Relaxed crystal structures

KPtGe2 (Cmcm), relaxed in r2SCAN:
{"group": "Cmcm", "cell": {"a": 4.073, "b": 12.62, "c": 7.268}, "sites": [["K", "4c", 0, 0.045, 0.25], ["Pt", "4c", 0, 0.7766, 0.25], ["Ge", "8f", 0, 0.3256, 0.0522]]}

KPtGe2 (Cmcm), relaxed in r2SCAN:
{"group": "Cmcm", "cell": {"a": 4.8, "b": 17.657, "c": 4.2}, "sites": [["K", "4c", 0, 0.1018, 0.25], ["Pt", "4c", 0, 0.3189, 0.25], ["Ge", "4c", 0, 0.4599, 0.25], ["Ge", "4c", 0, 0.7553, 0.25]]}
